Relaxed structures from a DFT study of Al in place of Hf paired with a vacancy of O at the 180° domain wall on (010) in polar orthorhombic (Pca21) HfO2

They can include metastable forms and reference structures, such as a clean host or a free molecule. Learned potentials proposed many of the starting structures, and made any amorphous part.

The defect with the wall at one place (AlHf55O111, charge +1), relaxed in r2SCAN+rVV10:
167
Lattice="5.0433 5.2312 0 -5.0433 5.2312 0 0.0001 0.0002 35.0619" pbc="T T T"
O -1.217 1.371 0.224
O -3.739 6.484 0.225
O 1.304 6.484 0.225
O -1.217 6.602 0.224
Hf 0.082 2.801 1.148
Hf -2.44 5.057 1.149
Hf 2.603 5.057 1.149
Hf 0.082 8.033 1.147
O -3.091 3.291 2.115
O 1.952 3.291 2.115
O -0.569 4.57 2.115
O -0.569 9.801 2.115
O -0.554 1.956 2.887
O -3.074 5.907 2.887
O 1.969 5.907 2.888
O -0.553 7.188 2.887
Hf 0.11 0.184 3.833
Hf 0.11 5.416 3.833
Hf -2.411 7.681 3.834
Hf 2.632 7.681 3.834
O -1.157 3.862 4.804
O -3.678 4.007 4.805
O 1.365 4.006 4.804
O -1.157 9.093 4.805
O -1.147 1.243 5.222
O -1.148 6.474 5.223
O -3.67 6.627 5.222
O 1.374 6.626 5.223
Hf 0.109 2.8 6.158
Hf -2.413 5.073 6.161
Hf 2.631 5.072 6.161
Hf 0.108 8.031 6.161
O -3.098 3.318 7.161
O 1.943 3.319 7.16
O -0.577 4.556 7.161
O -0.575 9.788 7.16
O -0.563 1.947 7.891
O -3.082 5.929 7.891
O 1.964 5.925 7.895
O -0.559 7.181 7.893
Hf 0.125 0.194 8.844
Hf 0.126 5.417 8.845
Hf -2.397 7.695 8.846
Hf 2.65 7.691 8.843
O -1.141 3.856 9.834
O -3.663 4.022 9.837
O 1.376 4.019 9.841
O -1.142 9.101 9.836
O -1.124 6.48 10.241
O -3.648 6.644 10.238
O 1.399 6.643 10.245
O -1.121 1.247 10.257
Hf 0.125 2.803 11.192
Hf -2.391 5.083 11.171
Hf 2.646 5.086 11.183
Hf 0.132 8.046 11.161
O -3.097 3.338 12.21
O 1.955 3.331 12.191
O -0.555 4.566 12.174
O -0.57 9.786 12.208
O -3.079 5.938 12.887
O 2 5.943 12.921
O -0.538 7.187 12.899
O -0.548 1.961 12.964
Hf -2.336 7.69 13.833
Hf 0.148 0.198 13.872
Hf -2.395 2.488 13.884
Hf 0.14 5.449 13.851
O -1.123 3.904 14.831
O 1.403 4.044 14.848
O -3.649 4.071 14.91
O -1.121 9.098 14.904
O -3.596 6.672 15.197
O 1.401 6.676 15.241
O -1.114 6.437 15.255
O -1.075 1.293 15.41
Hf 0.224 2.876 16.045
Hf -2.439 5.105 16.268
Hf 2.688 5.082 16.278
Hf 0.107 8.021 16.252
O -3.146 3.319 17.234
O 1.883 3.348 17.223
O -0.701 4.266 17.322
O -0.635 9.769 17.366
O -3.483 5.989 17.85
O -0.756 6.994 17.809
O 1.831 5.997 17.853
Al -4.862 5.189 18.872
Hf 0.088 5.341 18.889
Hf -2.469 7.616 18.918
Hf 2.494 7.705 18.964
O -1.06 1.105 19.702
O -3.772 4.025 19.795
O 1.354 4 19.823
O -1.195 3.737 19.872
O -1.211 8.913 19.913
O -1.146 6.352 20.208
O -3.64 6.599 20.324
O 1.379 6.604 20.276
Hf 0.149 2.771 21.212
Hf -2.456 5.045 21.242
Hf 2.696 5.033 21.17
Hf 0.067 7.982 21.245
O -3.125 3.281 22.143
O -0.551 9.802 22.135
O 1.949 3.324 22.17
O -0.583 4.537 22.164
O -0.66 1.876 22.813
O -3.121 5.902 22.946
O 1.921 5.89 22.886
O -0.627 7.158 22.927
Hf 0.06 0.164 23.91
Hf 0.064 5.384 23.889
Hf 2.568 7.644 23.881
Hf -2.466 7.66 23.92
O 1.277 3.851 24.818
O -1.243 3.962 24.801
O 3.801 3.979 24.807
O 1.275 9.08 24.804
O 3.832 6.483 25.235
O 1.298 1.357 25.267
O -1.214 6.47 25.265
O 1.31 6.584 25.252
Hf 0.008 2.792 26.216
Hf -2.505 5.038 26.206
Hf 2.535 5.048 26.209
Hf 0.015 8.014 26.21
O -4.38 4.56 27.145
O -1.858 8.505 27.145
O -1.858 3.274 27.15
O 0.666 4.563 27.151
O 0.664 1.942 27.928
O -1.859 5.895 27.922
O 3.193 5.901 27.916
O 0.669 7.169 27.922
Hf 0.01 0.17 28.894
Hf 0.006 5.402 28.897
Hf -2.515 7.667 28.894
Hf 2.529 7.667 28.9
O 1.269 3.852 29.833
O -1.254 3.989 29.833
O 3.79 3.99 29.831
O 1.269 9.082 29.833
O -1.247 1.372 30.26
O -3.768 6.468 30.262
O 1.275 6.468 30.26
O -1.247 6.605 30.26
Hf 0.01 2.79 31.218
Hf -2.512 5.054 31.22
Hf 2.531 5.053 31.219
Hf 0.009 8.022 31.218
O -1.851 3.283 32.17
O -4.374 4.564 32.17
O 0.669 4.563 32.169
O -1.851 8.514 32.17
O 0.683 1.951 32.946
O -1.84 5.898 32.946
O 3.203 5.898 32.946
O 0.682 7.182 32.945
Hf 0.033 0.183 33.904
Hf 0.033 5.414 33.904
Hf -2.488 7.669 33.906
Hf 2.555 7.669 33.905
O -1.19 3.869 34.834
O -3.711 3.986 34.833
O 1.332 3.986 34.833
O -1.191 9.1 34.834
